Relaxed structures from a DFT study of the gas-phase ligand exchange RhCl(PF3)2 + AlH3 → RhH(PF3)2 + AlH2Cl

They can include metastable forms and fragments. Learned potentials proposed many of the starting structures.

A free molecule (1 Cl, 6 F, 2 P and 1 Rh atoms, singlet), relaxed in ωB97X-D3(BJ):
10
pbc="F F F"
Rh 0.834 -0.246 0.971
Cl 2.054 1.093 2.319
F 1.009 2.35 -0.731
P 0.023 1.383 -0.037
F -0.796 2.399 0.792
F -0.975 1.164 -1.212
F -0.036 -3.156 0.112
P -0.259 -1.649 -0.224
F -0.039 -1.709 -1.764
F -1.816 -1.629 -0.227

A free molecule (6 F, 1 H, 2 P and 1 Rh atoms, singlet), relaxed in ωB97X-D3(BJ):
10
pbc="F F F"
Rh 0.73 0.916 -0.65
F 0.156 -1.362 -3.025
P -0.089 -0.93 -1.536
F 0.292 -2.281 -0.851
F -1.641 -1.109 -1.509
F 1.06 0.637 2.457
P 0.043 0.72 1.279
F -0.809 -0.541 1.656
F -0.917 1.794 1.872
H 1.175 2.156 0.306

The products' complex (1 Al, 1 Cl, 6 F, 3 H, 2 P and 1 Rh atoms, singlet), relaxed in ωB97X-D3(BJ):
14
pbc="F F F"
Rh 0.056 -0.004 0.184
Cl 2.253 -0.008 3.441
F -0.139 1.513 -2.703
P -0.267 1.677 -1.159
F 0.649 2.921 -0.982
F -1.65 2.389 -1.112
F 1.149 -2.325 -1.762
P -0.14 -1.6 -1.28
F -0.799 -1.343 -2.669
F -0.972 -2.846 -0.859
Al 0.313 -0.09 2.638
H 0.154 1.19 1.375
H 0.307 -1.271 1.272
H -0.913 -0.203 3.615

An intermediate (1 Al, 1 Cl, 6 F, 3 H, 2 P and 1 Rh atoms, singlet), relaxed in ωB97X-D3(BJ):
14
pbc="F F F"
Rh -0.242 0.062 -0.075
Cl -2.516 0.418 -0.736
F 1.118 2.94 0.455
P -0.014 1.984 0.931
F -1.202 2.985 0.916
F 0.297 1.994 2.455
F 2.692 -0.842 -0.825
P 1.732 -0.556 0.364
F 1.922 -1.888 1.141
F 2.677 0.348 1.215
Al -1.901 -1.612 -1.443
H -2.582 -2.741 -0.578
H -0.241 -1.457 -0.808
H -1.739 -1.635 -3.012
